Relaxed crystal structures

Rb2CuCl4·2H2O (P42/mnm), relaxed in r2SCAN+rVV10:
{"group": "P4_2/mnm", "cell": {"a": 7.501, "c": 7.966}, "sites": [["Rb", "4d", 0, 0.5, 0.25], ["Cu", "2a", 0, 0, 0], ["O", "4e", 0, 0, 0.2451], ["H", "8j", 0.0749, 0.0749, 0.3178], ["Cl", "4f", 0.2135, 0.2135, 0], ["Cl", "4g", 0.2809, 0.7191, 0]]}

RbOH·2H2O (P4mm), relaxed in r2SCAN:
{"group": "P4mm", "cell": {"a": 4.702, "c": 4.01}, "sites": [["Rb", "1b", 0.5, 0.5, 0.5], ["O", "1a", 0, 0, 0.2621], ["O", "2c", 0.5, 0, -0.0652], ["H", "1a", 0, 0, 0.5022], ["H", "4e", 0.3281, 0, 0.078]]}

RbOH·3H2O (Amm2), relaxed in r2SCAN+rVV10:
{"group": "Amm2", "cell": {"a": 4.816, "b": 4.829, "c": 9.959}, "sites": [["Rb", "2b", 0.5, 0.5, 0.185], ["O", "2a", 0, 0, 0.104], ["O", "2b", 0.5, 0, -0.0149], ["O", "2a", 0, 0.5, -0.0295], ["O", "2b", 0.5, 0, 0.3158], ["H", "2a", 0, 0, 0.2008], ["H", "4c", 0.3313, 0, 0.0415], ["H", "4d", 0, 0.3294, 0.0268], ["H", "4c", 0.34, 0, 0.3759]]}

RbOH·3H2O (Pc), no spin, relaxed in r2SCAN+rVV10:
{"group": "Pa", "cell": {"a": 8.682, "b": 5.596, "c": 6.224, "beta": 133.4}, "sites": [["Rb", "2a", 0.189, 0.2284, 0.6221], ["O", "2a", 0.025, 0.1402, -0.1052], ["O", "2a", 0.7647, 0.3832, 0.4093], ["O", "2a", 0.4271, 0.2009, 0.2983], ["O", "2a", 0.6842, 0.2732, 0.908], ["H", "2a", 0.9558, 0.1745, -0.0364], ["H", "2a", 0.8696, 0.2908, 0.6022], ["H", "2a", 0.6289, 0.3153, 0.3249], ["H", "2a", 0.2659, 0.1905, 0.1518], ["H", "2a", 0.4745, 0.2741, 0.4768], ["H", "2a", 0.7233, 0.3595, 1.0764], ["H", "2a", 0.6263, 0.1217, 0.9142]]}

RbOH·3H2O (Amm2), relaxed in r2SCAN+rVV10:
{"group": "Amm2", "cell": {"a": 4.714, "b": 4.606, "c": 19.323}, "sites": [["Rb", "2b", 0.5, 0.5, 0.113], ["Rb", "2b", 0.5, 0.5, 0.3161], ["O", "2a", 0, 0, 0.071], ["O", "2a", 0, 0, 0.2716], ["O", "2b", 0.5, 0, -0.0008], ["O", "2a", 0, 0.5, 0.0063], ["O", "2b", 0.5, 0, 0.2048], ["O", "2a", 0, 0.5, 0.2022], ["O", "2b", 0.5, 0, 0.4074], ["O", "2a", 0, 0.5, 0.4014], ["H", "2a", 0, 0, 0.1208], ["H", "2a", 0, 0, 0.3215], ["H", "4c", 0.3289, 0, 0.0291], ["H", "4d", 0, 0.3245, 0.0363], ["H", "4c", 0.3276, 0, 0.2343], ["H", "4d", 0, 0.3252, 0.2323], ["H", "4e", 0.5, 0.1639, 0.4395], ["H", "4d", 0, 0.3316, 0.4317]]}

RbOH·3H2O (Pm), relaxed in r2SCAN:
{"group": "Pm", "cell": {"a": 4.656, "b": 4.75, "c": 10.099, "beta": 102.31}, "sites": [["Rb", "1a", 0, 0, 0], ["Rb", "1a", 0.1873, 0, 0.4063], ["O", "1a", 0.3842, 0, 0.7712], ["O", "1a", 0.5832, 0, 0.1816], ["O", "1a", 0.7713, 0, 0.589], ["O", "1b", 0.0793, 0.5, 0.1771], ["O", "1b", 0.2471, 0.5, 0.5742], ["O", "1b", 0.4713, 0.5, 0.9107], ["O", "1b", 0.6419, 0.5, 0.3122], ["O", "1b", 0.9153, 0.5, 0.7859], ["H", "1a", 0.6408, 0, 0.6532], ["H", "1a", 0.9633, 0, 0.6502], ["H", "1b", 0.1129, 0.5, 0.6364], ["H", "1b", 0.1132, 0.5, 0.8467], ["H", "1b", 0.2794, 0.5, 0.2357], ["H", "1b", 0.442, 0.5, 0.6313], ["H", "1b", 0.5217, 0.5, 0.0083], ["H", "1b", 0.6925, 0.5, 0.4098], ["H", "1b", 0.7621, 0.5, 0.8409], ["H", "1b", 0.9332, 0.5, 0.2356], ["H", "2c", 0.4199, 0.1697, 0.8293], ["H", "2c", 0.6093, 0.1711, 0.2392]]}

RbOH·3H2O (P1), relaxed in r2SCAN+rVV10:
{"group": "P1", "cell": {"a": 4.688, "b": 4.737, "c": 9.86, "alpha": 92.2, "beta": 98.49, "gamma": 88.43}, "sites": [["Rb", "1a", 0, 0, 0], ["Rb", "1a", 0.1144, 1.0202, 0.4011], ["O", "1a", 0.5535, 1.0129, 0.1793], ["O", "1a", 0.0592, 0.5117, 0.177], ["O", "1a", 0.6027, 0.5237, 0.3098], ["O", "1a", 0.4925, 0.4886, 0.9197], ["O", "1a", 0.4172, -0.0188, 0.7905], ["O", "1a", 0.9524, 0.4933, 0.7922], ["O", "1a", 0.2227, 0.5426, 0.56], ["O", "1a", 0.6853, 0.1404, 0.5878], ["H", "1a", 0.5722, 0.1902, 0.2366], ["H", "1a", 0.5741, 0.8465, 0.2384], ["H", "1a", 0.2503, 0.5147, 0.2356], ["H", "1a", 0.905, 0.5157, 0.2363], ["H", "1a", 0.6312, 0.5154, 0.4084], ["H", "1a", 0.5253, 0.5001, 0.0186], ["H", "1a", 0.4516, 0.155, 0.8494], ["H", "1a", 0.454, 0.8104, 0.8461], ["H", "1a", 0.1424, 0.4856, 0.8525], ["H", "1a", 0.7902, 0.4967, 0.8476], ["H", "1a", 0.1342, 0.5836, 0.6421], ["H", "1a", 0.3961, 0.4292, 0.5899], ["H", "1a", 0.5944, 0.0341, 0.6542], ["H", "1a", 0.8247, 0.2513, 0.6511]]}
